Relaxed structures: amorphous SiO2/HfO2 with an oxide layer of 50% La and 50% Yb

Each slab has the added oxide between SiO2 below and HfO2 above. Learned potentials melted, quenched and relaxed it. DFT then relaxed only its middle, for up to 12 steps.

A slab (Hf24La4O108Si24Yb4), relaxed in r2SCAN:
164
Lattice="10.5 0 0 0 10.5 0 0 0 30" pbc="T T F"
O 0.076 7.246 5.483
O 2.615 6.814 5.659
O 7.717 6.801 6.013
O 3.907 4.44 6.064
O 1.752 9.341 6.125
O 5.443 2.107 6.15
O 6.523 4.466 6.201
Si 1.427 7.761 6.235
O 3.986 0.092 6.31
O 5.176 6.732 6.302
Si 9.23 7.217 6.413
Si 3.738 6.014 6.492
O 6.92 10.473 6.496
Si 5.208 3.607 6.627
O 9.103 8.836 6.598
Si 5.449 0.635 6.829
Si 6.545 5.991 6.769
Si 2.524 10.424 7.057
O 1.488 1.186 7.283
Si 8.323 10.082 7.266
O 9.348 0.839 7.468
O 10.342 3.313 7.497
O 9.539 5.99 7.457
O 1.266 7.563 7.852
Si 0.108 1.765 7.977
O 3.376 6.123 8.077
O 5.057 3.62 8.243
Si 10.142 4.735 8.277
O 5.37 0.556 8.449
O 6.45 5.825 8.419
O 2.964 9.984 8.576
O 7.96 9.428 8.693
Si 2.001 6.512 8.848
O 1.083 5.178 8.888
Si 5.653 4.68 9.307
Si 4.172 0.146 9.455
O 9.113 4.409 9.477
O 0.288 1.763 9.564
O 4.442 5.178 10.235
O 2.338 7.322 10.217
Si 7.933 8.951 10.209
O 4.056 1.464 10.404
O 8.118 2.018 10.375
O 6.713 4.13 10.393
Si 8.234 3.643 10.588
O 7.06 7.596 10.646
O 4.134 9.412 10.581
O 9.442 8.628 10.717
O 7.199 10.129 11.034
Si 2.747 8.628 11.105
O 1.415 9.627 11.129
Yb 0.236 2.392 11.544
O 2.19 3.002 11.514
Si 7.931 0.956 11.597
Si 3.555 2.263 11.723
Si 10.392 9.521 11.699
O 9.533 0.436 11.79
Si 4.382 5.004 11.838
O 8.954 3.772 12.01
Si 6.306 7.356 12.034
O 4.668 3.407 12.248
O 5.762 5.894 12.329
O 3.094 5.619 12.435
O 3.192 8.308 12.634
O 7.239 1.537 12.892
O 3.4 1.148 12.959
O 6.153 8.489 13.062
O 0.009 8.86 13.14
O 0.704 1.326 13.459
Yb 4.442 9.628 13.78
Si 2.148 1.035 14.096
La 6.653 3.406 14.227
Yb 3.016 6.612 14.234
O 9.016 7.313 14.534
Si 10.288 8.321 14.639
O 2.497 10.093 14.732
O 1.985 4.781 14.871
O 4.61 5.045 14.893
O 1.073 7.411 15.095
O 4.944 1.825 15.224
O 2.171 2.069 15.333
O 4.378 8.189 15.274
O 7.282 5.548 15.402
Hf 3.529 3.531 15.655
O 10.017 9.508 15.72
La 10.057 1.586 15.884
O 7.585 2.042 15.878
Si 8.395 6.619 15.877
Hf 1.155 5.614 16.447
La 5.443 6.602 16.613
O 9.608 5.979 16.742
O 10.235 3.577 16.824
O 2.841 6.695 16.773
O 7.71 7.786 16.808
Hf 5.967 1.489 16.931
O 5.429 3.481 17.022
La 2.407 9.009 16.989
O 2.444 4.008 17.195
O 4.364 0.202 17.783
Yb 9.17 9.204 17.798
O 0.339 0.505 17.947
O 7.557 0.303 18.017
O 0.534 8.144 18.057
O 7.48 5.381 18.339
Hf 9.411 4.353 18.467
O 0.778 5.482 18.546
O 4.256 5.07 18.731
Hf 6.052 4.03 18.889
O 7.999 2.99 19.133
Hf 2.216 4.01 19.116
O 5.679 2.071 19.161
O 5.788 7.505 19.245
O 0.363 3.094 19.443
O 2.82 2.207 19.521
O 2.569 7.772 19.574
O 9.081 7.993 19.649
Hf 4.161 0.681 19.711
Hf 0.613 7.101 19.741
Hf 7.562 1.11 19.833
Hf 0.772 1.151 19.775
Hf 7.579 6.729 19.916
Hf 4.116 6.652 19.975
O 9.419 0.363 20.317
O 9.349 5.491 20.285
O 2.352 10.432 20.361
O 6.019 5.253 20.508
O 2.435 5.383 20.515
O 5.949 10.477 20.456
O 0.667 1.332 22.047
O 4.157 1.332 22.046
O 7.664 1.327 22.044
O 0.67 6.579 22.028
O 4.153 6.58 22.029
O 7.663 6.574 22.026
O 0.665 4.05 22.239
O 7.665 4.045 22.23
O 4.165 4.051 22.24
O 0.668 9.304 22.229
O 4.163 9.304 22.23
O 7.665 9.3 22.223
Hf 2.415 5.167 22.518
Hf 5.916 5.162 22.513
Hf 9.415 5.161 22.513
Hf 2.415 10.423 22.527
Hf 5.915 10.417 22.522
Hf 9.417 10.417 22.522
Hf 0.665 2.58 23.634
Hf 4.165 2.581 23.633
Hf 7.665 2.578 23.63
Hf 0.667 7.827 23.614
Hf 4.163 7.829 23.615
Hf 7.665 7.826 23.609
O 2.414 1.285 24.009
O 5.915 1.282 23.999
O 9.415 1.28 24.002
O 2.414 6.535 23.993
O 5.913 6.533 23.98
O 9.416 6.53 23.981
O 2.415 8.977 24.046
O 5.917 8.973 24.041
O 9.414 8.97 24.039
O 2.415 3.729 24.052
O 5.918 3.727 24.052
O 9.412 3.725 24.051

A slab (Hf24La4O108Si24Yb4), relaxed in r2SCAN:
164
Lattice="10.5 0 0 0 10.5 0 0 0 29" pbc="T T F"
O 3.533 9.895 5.039
O 1.272 0.677 5.128
O 3.287 2.171 5.095
O 3.229 7.18 5.388
O 9.991 2.781 5.482
Si 2.821 0.724 5.642
O 2.45 4.68 5.606
O 9.232 0.253 5.831
O 5.011 3.895 5.783
Si 0.002 1.269 5.889
O 7.404 2.807 5.938
Si 3.462 3.5 6.002
Si 3.416 8.642 6.07
Si 2.376 6.126 6.3
Si 8.826 3.444 6.41
O 8.62 5.064 6.509
O 0.836 6.633 6.462
Si 6.089 3.212 6.786
O 1.993 8.897 6.865
O 4.726 8.61 7.003
O 7.237 9.408 6.957
Si 8.752 9.887 7.131
O 3.221 0.674 7.248
O 6.768 6.92 7.202
O 9.786 8.64 7.303
O 0.48 1.343 7.449
Si 0.744 7.982 7.392
O 5.498 1.942 7.608
O 3.233 3.182 7.601
Si 7.53 5.58 7.624
Si 6.188 8.374 7.62
O 6.457 4.384 7.837
O 3.021 6.167 7.815
O 9.069 2.975 7.952
Si 3.953 1.817 8.15
O 8.807 0.345 8.45
Si 9.789 1.639 8.509
O 8.532 6.012 8.881
O 0.559 7.37 8.883
O 6.043 8.819 9.205
Si 3.412 5.742 9.409
O 3.934 1.642 9.733
O 4.734 6.654 9.689
Si 9.636 6.979 9.664
O 10.306 2.005 9.94
O 3.889 4.234 9.899
O 8.908 8.349 10.055
Si 5.142 8.041 10.396
O 2.285 6.064 10.484
Si 3.999 2.894 10.799
O 3.827 8.89 10.826
Yb 7.677 9.62 10.934
O 10.235 6.279 11.006
Si 9.774 1.929 11.454
O 8.418 1.082 11.626
O 5.383 2.779 11.646
Si 1.221 6.512 11.645
O 6.217 8.074 11.57
O 2.761 2.586 11.814
O 1.502 8.135 11.849
O 9.646 3.425 12.044
O 0.504 1.098 12.088
Si 2.904 8.885 12.188
Si 1.974 1.42 12.616
O 7.847 5.454 12.73
O 2.716 10.481 12.674
O 1.38 5.688 13.005
O 7.877 9.517 13.045
Si 8.665 4.163 13.126
Si 5.86 2.81 13.219
O 7.521 2.94 13.401
O 3.578 8.241 13.473
La 7.138 7.338 13.741
Hf 7.97 0.748 13.926
O 5.829 1.277 13.866
O 5.073 3.889 14.041
O 1.699 2.068 14.111
O 9.532 4.38 14.478
O 9.699 1.432 14.601
Yb 1.252 4.452 14.649
Si 0.679 1.251 15.207
Yb 3.055 9.281 15.224
O 8.77 8.03 15.311
O 0.979 10.161 15.309
O 5.17 9.248 15.608
O 7.469 0.241 15.757
Hf 5.426 0.731 15.906
O 2.906 4.756 15.883
O 6.708 6.237 15.933
O 3.482 0.915 16.18
La 5.123 4.557 16.227
O 1.912 7.99 16.459
Yb 10.302 8.68 16.501
O 1.033 2.014 16.574
O 0.519 5.086 16.648
O 6.361 2.461 16.711
La 8.73 4.972 16.663
La 7.034 8.441 17.043
Hf 2.171 4.906 17.762
O 9.089 6.989 17.796
O 5.889 0.036 17.87
O 8.949 2.908 17.928
O 3.735 3.204 17.925
O 8.854 10.165 17.884
Hf 7.576 1.422 18.007
Hf 2.437 1.551 17.994
O 3.767 6.464 17.96
O 3.156 9.98 18.263
Hf 2.422 8.046 18.38
O 0.562 8.704 18.704
O 1.404 3.404 18.83
O 5.993 4.875 18.894
O 1.373 6.349 19.009
O 0.823 1.03 19.196
O 5.913 8.223 19.174
O 6.386 1.887 19.512
Hf 10.133 2.949 19.542
Hf 9.984 6.755 19.534
Hf 4.778 10.022 19.487
Hf 4.929 3.208 19.584
Hf 4.987 6.45 19.577
Hf 9.935 10.135 19.582
O 3.733 1.392 19.926
O 9.327 4.86 19.925
O 8.876 1.348 20.058
O 3.707 4.872 20.135
O 3.592 8.285 20.087
O 8.946 8.381 20.166
O 4.867 3.115 21.691
O 10.12 3.109 21.707
O 4.868 6.616 21.687
O 10.119 6.612 21.707
O 4.866 10.117 21.69
O 10.118 10.108 21.704
O 2.342 3.115 21.889
O 7.593 3.117 21.895
O 2.339 6.614 21.884
O 7.595 6.619 21.896
O 2.339 10.112 21.886
O 7.591 10.121 21.897
Hf 3.459 1.364 22.172
Hf 8.71 1.367 22.191
Hf 3.458 4.867 22.171
Hf 8.71 4.867 22.192
Hf 3.458 8.364 22.169
Hf 8.71 8.37 22.19
Hf 0.879 3.111 23.286
Hf 6.12 3.118 23.279
Hf 0.878 6.612 23.286
Hf 6.12 6.619 23.276
Hf 0.877 10.11 23.284
Hf 6.118 10.12 23.279
O 4.828 1.371 23.647
O 4.827 4.872 23.645
O 4.827 8.369 23.643
O 2.029 1.361 23.703
O 7.27 1.371 23.713
O 10.087 1.361 23.66
O 2.025 4.866 23.703
O 7.267 4.869 23.708
O 10.082 4.86 23.664
O 2.026 8.359 23.704
O 7.267 8.37 23.709
O 10.082 8.368 23.663

A slab (Hf24La4O108Si24Yb4), relaxed in r2SCAN:
164
Lattice="10.5 0 0 0 10.5 0 0 0 29" pbc="T T F"
O 6.418 1.572 5.298
O 6.151 4.342 5.324
O 4.098 6.416 5.299
O 1.29 6.825 5.344
O 9.166 7.465 5.444
O 8.534 3.008 5.471
O 7.341 9.453 5.605
O 0.769 2.7 5.87
Si 6.956 3.012 5.868
O 10.021 4.987 5.933
Si 5.498 5.743 5.932
O 6.619 6.899 5.875
O 4.811 10.078 5.863
Si 2.75 7.057 6.038
Si 6.309 0.128 6.058
Si 10.364 6.546 6.074
Si 7.791 7.989 6.158
O 2.642 0.963 6.328
Si 9.867 3.431 6.279
O 2.774 8.665 6.269
Si 3.431 10.082 6.692
Si 2.055 2.389 6.826
O 3.116 3.634 6.847
O 5.06 5.32 7.438
O 2.64 6.227 7.432
O 6.863 2.955 7.501
O 6.517 0.387 7.643
O 10.346 6.828 7.685
Si 3.524 4.917 7.791
O 8.091 8.083 7.766
O 9.66 3.035 7.853
O 3.594 10.123 8.298
O 1.585 2.335 8.385
Si 6.589 1.735 8.528
Si 9.029 7.041 8.605
O 8.13 5.674 8.779
Si 0.267 3.025 9.024
O 5.194 2.204 9.203
O 0.596 4.586 9.345
O 3.244 4.772 9.39
O 7.689 1.359 9.664
Si 2.923 10.297 9.767
O 1.316 10.488 9.915
Si 1.847 5.253 10.101
O 1.713 6.862 10.176
O 9.016 7.23 10.281
O 10.497 2.221 10.363
Si 7.959 5.828 10.409
O 3.31 8.943 10.604
O 3.561 0.979 10.721
Si 4.856 2.04 10.787
Si 0.305 0.749 11.004
O 6.54 6.14 11.037
O 9.366 10.466 11.05
O 8.677 4.645 11.233
Si 7.731 0.905 11.286
Si 2.398 7.769 11.347
O 6.035 1.193 11.484
O 4.553 3.377 11.572
O 1.914 4.748 11.629
Yb 4.881 5.375 12.044
O 8.457 2.118 12.065
O 1.352 8.597 12.248
O 3.436 6.951 12.267
O 1.012 0.866 12.473
Si 8.813 3.606 12.48
O 7.514 10.232 12.521
La 9.462 8.452 12.67
O 10.437 3.608 12.844
Si 0.977 4.894 12.956
La 3.178 10.231 12.999
O 0.026 6.186 13.155
O 8.007 3.883 13.812
O 5.245 5.571 14.069
Si 6.944 10.366 14.083
O 1.911 4.635 14.242
O 5.384 0.085 14.447
O 7.6 8.976 14.573
La 0.95 2.224 14.665
O 2.913 1.146 14.79
O 10.014 8.377 14.925
O 7.874 0.904 15.013
O 7.816 6.226 15.023
O 3.287 8.938 14.99
Si 6.315 5.804 15.283
Yb 9.851 6.083 15.272
La 3.175 6.592 15.299
Yb 8.033 2.984 15.707
O 9.996 3.93 15.799
Hf 8.983 9.658 15.972
O 10.409 0.668 16.1
O 6.308 4.315 16.123
O 5.55 7.002 16.123
Hf 3.885 10.424 16.086
O 1.094 6.69 16.404
O 7.596 8.972 17.36
O 2.383 10.333 17.408
O 3.778 5.561 17.52
O 4.343 2.366 17.646
O 4.678 9.352 17.648
O 8.967 2.37 17.667
O 9.259 5.964 17.702
Yb 10.476 4.018 17.94
Hf 5.26 4.145 17.916
O 10.072 9.233 17.851
Hf 5.975 7.84 17.959
Hf 0.588 0.638 18.106
O 1.452 2.495 18.089
Hf 0.386 7.269 18.189
O 6.366 5.881 18.344
O 1.239 5.491 18.91
O 2.064 7.897 19.023
O 6.788 3.63 19.13
Hf 3.302 9.516 19.23
O 7.198 0.422 19.263
Hf 3.163 2.146 19.28
Hf 3.073 6.042 19.318
Hf 8.423 9.372 19.289
Hf 8.061 2.158 19.413
Hf 8.081 5.833 19.37
O 7.213 7.772 19.588
O 1.897 0.494 19.675
O 9.726 0.625 19.726
O 4.036 4.114 19.708
O 4.471 7.646 19.669
O 4.409 0.646 19.821
O 9.369 4.112 19.792
O 9.661 7.495 19.825
O 3.209 2.358 21.423
O 8.459 2.358 21.426
O 3.209 5.86 21.424
O 8.459 5.859 21.426
O 3.21 9.358 21.423
O 8.459 9.356 21.425
O 0.486 2.355 21.626
O 5.738 2.357 21.621
O 0.487 5.855 21.624
O 5.738 5.856 21.62
O 0.487 9.355 21.623
O 5.737 9.357 21.62
Hf 4.626 0.608 21.908
Hf 9.876 0.603 21.91
Hf 4.626 4.108 21.907
Hf 9.875 4.104 21.912
Hf 4.625 7.607 21.906
Hf 9.875 7.604 21.911
Hf 1.962 2.354 23.011
Hf 7.211 2.356 23.011
Hf 1.963 5.854 23.011
Hf 7.212 5.856 23.011
Hf 1.964 9.353 23.01
Hf 7.211 9.356 23.01
O 0.817 0.603 23.436
O 3.259 0.606 23.38
O 6.066 0.607 23.433
O 8.508 0.605 23.383
O 0.817 4.105 23.439
O 3.258 4.106 23.379
O 6.066 4.108 23.434
O 8.507 4.108 23.384
O 0.819 7.604 23.436
O 3.259 7.607 23.382
O 6.067 7.607 23.432
O 8.508 7.607 23.385

A slab (Hf24La4O108Si24Yb4), relaxed in r2SCAN:
164
Lattice="10.5 0 0 0 10.5 0 0 0 29" pbc="T T F"
O 2.559 4.74 5.248
O 5.259 4.156 5.317
O 4.433 6.752 5.261
O 10.474 4.151 5.585
Si 4.066 5.213 5.696
O 2.59 8.597 5.694
O 5.955 1.586 5.802
O 5.133 9.379 5.757
O 7.864 3.404 5.995
O 10.284 9.016 5.973
Si 4.122 8.143 6.101
Si 6.244 3.152 6.182
Si 1.242 4.993 6.199
O 0.971 6.608 6.231
O 7.634 10.082 6.259
Si 6.064 0.06 6.416
Si 1.165 8.214 6.402
Si 9.262 3.897 6.66
Si 8.955 9.348 6.898
O 3.843 5.244 7.294
O 9.126 5.378 7.301
O 8.441 7.936 7.472
O 5.896 3.523 7.728
O 4.256 7.725 7.699
O 1.379 4.453 7.751
O 5.434 0.229 7.916
O 9.848 2.943 7.874
O 1.408 8.662 7.935
O 6.817 6.023 8.075
O 9.446 10.3 8.112
Si 8.358 6.497 8.152
Si 3.867 6.323 8.488
Si 0.545 3.571 8.848
Si 6.134 4.733 8.789
Si 8.636 0.236 9.408
O 8.307 1.813 9.361
O 1.835 2.694 9.39
O 2.602 6.78 9.378
Si 5.843 0.194 9.52
O 4.872 5.532 9.494
Si 1.714 8.175 9.465
O 7.257 9.899 9.506
O 8.571 6.498 9.774
O 6.846 4.059 10.064
O 10.165 3.86 10.179
O 2.361 9.416 10.233
O 6.071 1.603 10.371
O 0.481 7.758 10.43
O 4.783 9.92 10.412
Si 7.4 2.56 10.48
O 9.477 10.394 10.707
Si 2.697 2.809 10.796
O 3.961 3.769 10.976
O 6.252 7.075 11.125
O 3.037 1.285 11.23
Si 3.396 10.212 11.193
Si 7.83 6.681 11.271
Si 10.287 3.24 11.722
Hf 5.223 5.286 11.738
O 8.35 2.772 11.78
O 1.532 3.443 11.764
Si 0.077 7.915 12.008
O 8.986 7.563 12.073
Si 9.837 0.206 12.224
O 7.483 5.405 12.239
O 0.027 1.66 12.311
O 0.33 9.458 12.579
O 3.693 6.054 12.69
O 3.399 9.674 12.71
O 10.096 4.445 12.79
O 1.098 7.102 12.992
O 5.648 3.887 13.189
O 8.6 0.039 13.28
Yb 1.718 4.962 13.298
Yb 8.166 4.079 13.766
Yb 3.087 7.918 13.774
O 3.003 3.333 14.069
Si 4.608 3.222 14.237
O 4.847 1.607 14.433
Si 8.881 10.016 14.8
La 2.315 0.952 14.965
O 10.039 3.315 15.091
O 8.894 8.447 15.101
O 4.42 7.048 15.238
O 10.319 0.177 15.31
O 7.414 2.646 15.4
O 7.641 5.414 15.402
O 1.855 5.596 15.404
O 2.375 9.144 15.478
O 4.936 3.939 15.692
O 7.853 0.278 15.815
La 6.662 7.627 15.943
Hf 5.877 1.128 16.064
O 5.41 9.739 16.142
Hf 9.333 1.878 16.219
Hf 3.715 5.564 16.328
La 0.447 8.174 16.375
Hf 6.931 4.193 16.768
Yb 0.514 4.43 16.777
O 3.685 1.169 16.943
O 1.055 2.219 16.902
O 9.982 6.31 17.245
O 5.599 5.75 17.257
O 8.925 3.452 17.436
O 6.103 2.372 17.656
O 2.874 6.861 17.677
La 3.944 9.082 17.844
O 2.542 4.203 17.939
O 6.029 8.062 18.115
O 9.49 1.034 18.23
Hf 2.51 1.976 18.364
O 1.825 10.444 18.548
O 10.04 8.668 18.56
O 7.138 4.622 18.83
O 10.499 4.625 19.126
Hf 6.033 6.382 19.247
Hf 9.763 6.56 19.22
Hf 9.498 2.921 19.305
Hf 2.785 5.752 19.412
Hf 0.04 10.377 19.387
Hf 5.865 3.106 19.502
O 4.613 4.728 19.556
O 4.148 2.044 19.722
O 0.774 1.976 19.834
O 1.086 6.971 19.893
O 7.897 7.016 19.869
O 4.206 7.203 19.874
O 7.738 2.284 19.97
O 2.592 0.568 21.505
O 6.09 0.569 21.505
O 9.593 0.568 21.506
O 2.59 5.819 21.504
O 6.091 5.819 21.504
O 9.593 5.819 21.503
O 2.591 3.094 21.697
O 6.091 3.094 21.7
O 9.589 3.095 21.697
O 2.59 8.346 21.695
O 6.091 8.345 21.699
O 9.591 8.345 21.697
Hf 0.84 1.979 21.987
Hf 4.341 1.979 21.988
Hf 7.84 1.98 21.988
Hf 0.84 7.229 21.986
Hf 4.34 7.23 21.986
Hf 7.84 7.23 21.986
Hf 2.591 4.565 23.087
Hf 6.091 4.566 23.087
Hf 9.591 4.566 23.087
Hf 2.591 9.815 23.088
Hf 6.092 9.816 23.089
Hf 9.592 9.815 23.089
O 0.842 0.61 23.462
O 4.341 0.609 23.463
O 7.841 0.608 23.462
O 0.84 3.418 23.51
O 4.341 3.418 23.513
O 7.84 3.417 23.515
O 0.84 5.86 23.46
O 4.34 5.86 23.46
O 7.843 5.859 23.46
O 0.841 8.667 23.512
O 4.34 8.668 23.512
O 7.841 8.667 23.514

A slab (Hf24La4O108Si24Yb4), relaxed in r2SCAN:
164
Lattice="10.5 0 0 0 10.5 0 0 0 29" pbc="T T F"
O 8.712 0.802 5.095
O 0.924 1.578 5.21
O 3.571 0.845 5.262
O 9.361 3.34 5.337
O 3.072 6.178 5.251
O 2.744 3.464 5.351
O 8.337 8.736 5.537
O 6.132 10.405 5.493
Si 9.87 1.815 5.675
O 0.664 5.128 5.658
O 8.807 6.131 5.747
O 4.128 8.732 5.721
Si 2.43 1.911 5.779
Si 7.721 10.218 5.839
Si 2.249 4.91 5.899
Si 4.583 10.281 6.02
Si 9.651 4.77 6.081
Si 3.612 7.319 6.307
Si 8.448 7.494 6.577
O 4.711 6.505 7.185
O 9.931 1.533 7.278
O 7.008 7.413 7.271
O 2.352 7.602 7.317
O 2.51 1.845 7.406
O 2.392 4.998 7.524
O 7.852 10.403 7.451
O 4.439 0.126 7.623
O 9.295 4.494 7.653
O 7.606 2.42 7.947
O 9.434 7.773 7.855
O 6.715 4.896 8.035
Si 6.062 6.389 8.046
Si 8.604 1.15 8.132
Si 3.667 1.329 8.425
Si 7.96 3.932 8.406
Si 2.115 6.365 8.356
O 4.771 2.489 8.801
O 0.682 6.517 9.105
Si 10.101 7.721 9.295
O 9.079 0.767 9.632
O 5.96 6.752 9.614
O 0.285 9.186 9.577
O 2.819 0.883 9.733
O 3.093 6.609 9.677
O 8.448 4.053 9.933
O 4.734 4.466 10.337
Si 4.981 2.858 10.379
O 9.008 7.488 10.476
Si 10.196 10.414 10.477
Si 5.575 5.752 10.803
O 6.505 2.63 10.889
O 0.79 0.881 11.148
Si 2.445 1.46 11.263
Si 7.642 3.715 11.265
Si 3.07 6.837 11.282
O 4.081 2.043 11.417
O 6.838 5.132 11.674
O 1.853 2.941 11.846
O 4.624 6.571 11.832
O 2.726 8.329 11.815
O 9.503 9.711 11.793
O 2.115 5.747 12.017
Si 8.982 8.12 12.017
O 8.588 3.172 12.407
O 2.652 0.405 12.62
Si 2.227 4.252 12.751
O 10.117 7.363 12.84
O 7.571 8.179 12.78
Si 3.309 9.404 12.936
O 4.886 9.497 12.996
O 3.764 4.159 13.281
O 8.079 0.851 13.706
La 0.327 0.487 13.88
Si 8.313 2.443 13.864
O 1.18 4.39 13.977
Yb 6.68 9.697 13.992
La 5.822 5.486 14.057
La 0.955 6.803 14.446
O 2.643 9.001 14.373
O 9.752 2.509 14.619
O 7.197 3.354 14.575
La 3.883 2.272 14.692
O 5.634 0.822 15.183
O 10.223 9.193 15.183
O 1.696 1.891 15.355
O 4.527 6.663 15.538
O 4.965 4.02 15.731
O 7.334 6.026 15.781
Hf 0.519 3.496 15.946
O 6.028 8.823 16.002
O 10.348 5.454 16.12
Yb 3.721 8.571 16.27
O 2.224 4.659 16.406
Yb 7.349 3.922 16.682
O 1.995 7.363 16.691
Hf 6.203 0.449 16.99
Hf 4.005 5.21 16.984
Hf 9.723 9.279 17.027
Hf 6.426 7.129 17.122
O 8.056 10.247 17.106
O 9.298 3.14 17.237
O 6.269 2.287 17.693
Hf 0.96 6.014 17.728
O 0.426 0.041 17.817
O 5.961 5.197 17.808
O 4.453 10.32 17.751
O 4.49 7.297 17.955
O 10.101 7.521 18.009
O 3.921 3.716 18.422
O 0.861 3.927 18.355
O 7.525 7.628 18.675
Hf 9.554 3.496 19.226
O 7.668 3.98 19.201
O 2.363 5.943 19.226
Hf 5.716 3.741 19.39
O 2.4 1.409 19.631
O 2.462 9.208 19.638
Hf 0.879 0.085 19.686
Hf 4.011 0.175 19.693
Yb 2.426 3.583 19.804
Hf 3.707 7.323 19.79
Hf 9.089 7.31 19.759
O 9.977 5.502 19.974
O 5.053 1.923 20.218
O 10.318 1.889 20.178
O 10.132 8.976 20.232
O 4.909 5.507 20.261
O 4.946 8.942 20.264
O 8.874 0.198 21.85
O 3.622 3.692 21.843
O 8.877 3.71 21.842
O 3.627 7.181 21.848
O 8.88 7.209 21.841
O 3.621 0.204 21.852
O 6.146 0.202 22.046
O 0.899 3.703 22.044
O 6.151 3.701 22.03
O 0.906 7.204 22.041
O 6.152 7.197 22.032
O 0.9 0.2 22.056
Hf 5.03 1.952 22.332
Hf 10.287 1.953 22.334
Hf 5.031 5.447 22.326
Hf 10.287 5.455 22.328
Hf 5.038 8.946 22.33
Hf 10.287 8.95 22.339
Hf 2.372 0.199 23.44
Hf 7.618 0.202 23.43
Hf 2.371 3.699 23.431
Hf 7.615 3.705 23.422
Hf 2.37 7.195 23.433
Hf 7.62 7.2 23.422
O 3.661 1.952 23.808
O 8.907 1.959 23.796
O 3.66 5.438 23.802
O 8.907 5.459 23.793
O 3.662 8.942 23.796
O 8.91 8.951 23.806
O 1.22 1.953 23.865
O 6.468 1.958 23.855
O 1.217 5.453 23.86
O 6.466 5.452 23.852
O 1.222 8.945 23.87
O 6.471 8.948 23.854

A slab (Hf24La4O108Si24Yb4), relaxed in r2SCAN:
164
Lattice="10.5 0 0 0 10.5 0 0 0 29" pbc="T T F"
O 4.519 5.859 5.079
O 6.736 7.377 5.218
O 4.384 8.617 5.181
O 4.951 3.143 5.414
O 5.227 0.574 5.616
O 8.844 5.83 5.556
Si 5.155 7.275 5.602
O 8.979 3.137 5.755
O 2.621 10.382 5.868
O 0.638 4.596 6.013
Si 4.517 4.554 6.07
Si 4.161 9.939 6.087
Si 8.043 7.101 6.153
O 9.036 8.365 6.215
O 8.569 0.456 6.262
O 1.422 2.11 6.323
Si 9.541 4.578 6.272
Si 5.426 1.963 6.431
Si 8.461 1.982 6.777
O 3.075 4.313 6.764
Si 1.598 0.597 6.904
Si 1.624 3.633 6.877
O 6.899 2.22 6.996
Si 9.264 9.726 7.051
O 0.322 10.137 7.096
O 5.689 4.797 7.177
O 5.017 7.252 7.229
O 7.51 6.721 7.651
O 4.37 9.854 7.727
O 4.508 1.939 7.785
O 9.303 4.631 7.905
Si 6.006 6.187 7.949
O 9.339 2.092 8.158
O 2.257 0.732 8.382
O 1.1 3.578 8.43
O 8.564 9.489 8.519
Si 3.866 0.668 8.568
Si 10.008 3.449 8.791
O 5.824 6.268 9.546
O 4.243 0.545 10.147
Si 8.641 9.314 10.133
O 9.717 3.34 10.348
O 7.598 8.082 10.375
O 4.873 8.581 10.38
Si 6.101 7.529 10.55
O 10.205 8.805 10.457
O 8.089 0.108 10.925
O 2.397 9.311 11.12
Si 4.008 9.699 11.19
Si 0.934 8.639 11.511
La 6.391 1.564 11.605
O 5.432 3.684 11.662
Si 10.058 3.119 11.919
O 3.02 5.028 12.024
O 1.157 7.059 11.97
O 6.024 7.067 12.078
O 0.422 1.746 12.204
O 0.427 4.454 12.254
Si 1.565 5.563 12.538
O 4.814 10.251 12.499
O 8.659 3 12.734
Si 4.386 4.358 12.66
O 0.386 9.489 12.808
O 3.607 7.826 13.212
Si 0.525 0.572 13.341
Si 5.038 7.143 13.343
O 3.983 3.176 13.722
O 4.988 5.53 13.708
O 1.948 0.407 14.078
O 6.197 1.616 14.053
O 1.608 5.647 14.182
O 9.754 0.755 14.383
O 5.814 7.804 14.612
Si 5.051 2.583 14.786
La 8.26 2.725 14.943
La 2.038 8.265 14.878
Yb 5.375 10.014 14.889
O 10.191 7.64 15.015
O 1.426 3.028 15.223
O 8.244 5.027 15.435
Si 1.804 4.572 15.453
O 5.934 3.703 15.552
Yb 9.261 9.5 15.571
O 4.252 1.62 15.808
Yb 6.348 5.991 15.79
Yb 2.159 1.125 16.045
O 7.223 10.05 15.957
O 3.22 4.996 16.086
O 3.735 9.412 16.1
Hf 9.491 6.356 16.299
O 0.765 9.777 16.29
O 0.652 5.05 16.564
O 7.848 7.511 16.602
La 4.213 3.78 17.741
O 6.171 5.28 17.845
O 2.002 2.66 17.941
O 10.039 7.533 17.903
Hf 7.233 9.234 17.924
O 9.198 10.064 17.877
O 9.208 2.583 18.012
O 2.296 7.926 18.036
O 5.573 7.886 17.959
O 5.611 10.423 17.986
O 2.329 0.075 18.057
O 9.158 5.134 18.144
O 6.135 2.565 18.175
Hf 3.965 9.256 18.241
Hf 0.368 3.827 18.338
Hf 0.622 9.263 18.285
Hf 7.556 3.94 18.649
O 3.969 5.54 19.326
O 0.808 5.402 19.48
Hf 5.777 6.573 19.489
O 7.47 0.106 19.641
Hf 5.721 1.214 19.611
Hf 9.18 1.151 19.564
Hf 2.306 1.388 19.624
Hf 9.327 6.634 19.584
Hf 2.361 6.695 19.624
O 0.474 0.212 19.729
O 7.661 7.9 19.69
O 3.978 0.132 19.846
O 4.007 2.634 19.987
O 7.477 5.393 20.018
O 4.061 7.977 20.041
O 0.489 2.724 20.055
O 0.544 7.963 20.088
O 7.667 2.625 20.157
O 2.309 1.539 21.702
O 5.802 1.536 21.703
O 9.296 1.536 21.704
O 2.306 6.795 21.677
O 5.799 6.79 21.681
O 9.298 6.791 21.678
O 2.306 4.065 21.887
O 5.801 4.063 21.897
O 9.302 4.062 21.892
O 2.308 9.322 21.875
O 5.811 9.32 21.878
O 9.306 9.32 21.876
Hf 4.053 2.947 22.189
Hf 7.551 2.949 22.19
Hf 0.554 2.95 22.184
Hf 0.557 8.205 22.155
Hf 4.058 8.203 22.157
Hf 7.556 8.202 22.16
Hf 2.309 0.281 23.279
Hf 5.809 0.281 23.282
Hf 9.306 0.281 23.281
Hf 2.305 5.543 23.266
Hf 5.802 5.543 23.273
Hf 9.303 5.543 23.268
O 0.553 6.835 23.627
O 4.051 6.835 23.634
O 7.551 6.835 23.636
O 0.555 1.576 23.654
O 4.055 1.575 23.663
O 7.551 1.577 23.665
O 0.556 4.395 23.702
O 4.05 4.393 23.709
O 7.554 4.396 23.708
O 0.558 9.633 23.693
O 4.059 9.631 23.693
O 7.56 9.632 23.699
